Relaxed structures: Al(111) on Al2O3(0001) (corundum structure)

The metal film is strained to fit the substrate, and the learned potential PET-MAD placed it. DFT then relaxed the substrate's upper half and the film's two nearest planes, with the rest of the film rigid.

The substrate's slab alone (48 Al and 72 O atoms), relaxed in r2SCAN+rVV10:
120
Lattice="4.7521 0 0 0 24.6926 0 0 0 27.5112" pbc="T T F"
Al 4.75 2.741 5.5
Al 2.374 6.857 5.5
Al 4.75 10.972 5.5
Al 2.374 15.088 5.5
Al 4.75 19.203 5.5
Al 2.374 23.319 5.5
O 1.569 0.101 5.658
O 3.876 1.307 5.658
O 1.678 2.702 5.659
O 3.945 4.216 5.658
O 1.5 5.422 5.658
O 4.054 6.817 5.659
O 1.569 8.332 5.658
O 3.876 9.537 5.658
O 1.678 10.933 5.659
O 3.945 12.447 5.658
O 1.5 13.653 5.658
O 4.054 15.048 5.659
O 1.569 16.563 5.658
O 3.876 17.768 5.658
O 1.678 19.164 5.659
O 3.945 20.678 5.658
O 1.5 21.884 5.658
O 4.054 23.279 5.659
Al 4.75 -0.002 6.536
Al 2.374 4.114 6.536
Al 4.75 8.229 6.536
Al 2.374 12.344 6.536
Al 4.75 16.46 6.536
Al 2.374 20.575 6.536
Al 2.375 1.37 6.803
Al 4.751 5.486 6.803
Al 2.375 9.601 6.803
Al 4.751 13.716 6.803
Al 2.375 17.832 6.803
Al 4.751 21.947 6.803
O 0.735 1.281 7.804
O 3.118 2.836 7.804
O 0.897 4.111 7.804
O 3.111 5.396 7.804
O 0.742 6.952 7.804
O 3.273 8.226 7.804
O 0.735 9.512 7.804
O 3.118 11.067 7.804
O 0.897 12.342 7.804
O 3.111 13.627 7.804
O 0.742 15.183 7.804
O 3.273 16.457 7.804
O 0.735 17.742 7.804
O 3.118 19.298 7.804
O 0.897 20.573 7.804
O 3.111 21.858 7.804
O 0.742 23.414 7.804
O 3.273 24.688 7.804
Al 0 2.744 8.661
Al 2.376 6.859 8.661
Al 0 10.975 8.661
Al 2.376 15.09 8.661
Al 0 19.205 8.661
Al 2.376 23.321 8.661
Al 0 0 9.115
Al 2.376 4.115 9.115
Al 0 8.23 9.115
Al 2.376 12.346 9.115
Al 0 16.461 9.115
Al 2.376 20.577 9.115
O 4.017 1.46 9.988
O 1.478 2.749 9.988
O 4.007 4.021 9.988
O 1.641 5.575 9.988
O 3.854 6.864 9.988
O 1.631 8.136 9.988
O 4.017 9.69 9.988
O 1.478 10.979 9.988
O 4.007 12.252 9.988
O 1.641 13.806 9.988
O 3.854 15.095 9.988
O 1.631 16.367 9.988
O 4.017 17.921 9.988
O 1.478 19.21 9.988
O 4.007 20.483 9.988
O 1.641 22.037 9.988
O 3.854 23.326 9.988
O 1.631 24.598 9.988
Al 2.375 1.371 10.989
Al 4.751 5.486 10.989
Al 2.375 9.602 10.989
Al 4.751 13.717 10.989
Al 2.375 17.833 10.989
Al 4.751 21.948 10.989
Al 4.751 2.743 11.26
Al 2.375 6.858 11.26
Al 4.751 10.973 11.26
Al 2.375 15.089 11.26
Al 4.751 19.204 11.26
Al 2.375 23.32 11.26
O 3.071 0.039 12.133
O 0.874 1.434 12.133
O 3.18 2.639 12.133
O 0.695 4.155 12.133
O 3.25 5.549 12.133
O 0.804 6.754 12.133
O 3.071 8.27 12.133
O 0.874 9.665 12.133
O 3.18 10.87 12.133
O 0.695 12.386 12.133
O 3.25 13.78 12.133
O 0.804 14.985 12.133
O 3.071 16.501 12.133
O 0.874 17.896 12.133
O 3.18 19.101 12.133
O 0.695 20.617 12.133
O 3.25 22.011 12.133
O 0.804 23.216 12.133
Al 4.751 -0.001 12.281
Al 2.375 4.114 12.281
Al 4.751 8.23 12.281
Al 2.375 12.345 12.281
Al 4.751 16.461 12.281
Al 2.375 20.576 12.281

The strained film alone (68 Al atoms), relaxed in r2SCAN+rVV10:
68
Lattice="4.7521 0 0 0 24.6926 0 0 0 27.5112" pbc="T T F"
Al 1.702 0.545 14.478
Al 3.938 1.998 14.478
Al 1.422 3.45 14.478
Al 3.658 4.903 14.478
Al 1.142 6.355 14.478
Al 3.379 7.808 14.478
Al 0.863 9.26 14.478
Al 3.099 10.713 14.478
Al 0.583 12.165 14.478
Al 2.82 13.618 14.478
Al 0.304 15.07 14.478
Al 2.54 16.523 14.478
Al 0.024 17.975 14.478
Al 2.26 19.428 14.478
Al 4.497 20.881 14.478
Al 1.981 22.333 14.478
Al 4.217 23.785 14.478
Al 3.34 0.464 16.764
Al 0.825 1.917 16.764
Al 3.061 3.369 16.764
Al 0.545 4.822 16.764
Al 2.781 6.274 16.764
Al 0.265 7.727 16.764
Al 2.502 9.179 16.764
Al 4.738 10.632 16.764
Al 2.222 12.085 16.764
Al 4.458 13.537 16.764
Al 1.943 14.989 16.764
Al 4.179 16.442 16.764
Al 1.663 17.895 16.764
Al 3.899 19.347 16.764
Al 1.384 20.799 16.764
Al 3.62 22.252 16.764
Al 1.104 23.704 16.764
Al 0.195 0.408 19.035
Al 2.431 1.861 19.035
Al 4.667 3.313 19.035
Al 2.151 4.766 19.035
Al 4.388 6.218 19.035
Al 1.872 7.671 19.035
Al 4.108 9.123 19.035
Al 1.592 10.576 19.035
Al 3.829 12.028 19.035
Al 1.313 13.481 19.035
Al 3.549 14.933 19.035
Al 1.033 16.386 19.035
Al 3.27 17.838 19.035
Al 0.754 19.291 19.035
Al 2.99 20.743 19.035
Al 0.474 22.196 19.035
Al 2.711 23.648 19.035
Al 1.779 0.408 21.338
Al 4.015 1.861 21.338
Al 1.499 3.313 21.338
Al 3.736 4.766 21.338
Al 1.22 6.218 21.338
Al 3.456 7.671 21.338
Al 0.94 9.123 21.338
Al 3.176 10.576 21.338
Al 0.661 12.028 21.338
Al 2.897 13.481 21.338
Al 0.381 14.933 21.338
Al 2.617 16.386 21.338
Al 0.101 17.838 21.338
Al 2.338 19.291 21.338
Al 4.574 20.743 21.338
Al 2.058 22.196 21.338
Al 4.295 23.648 21.338
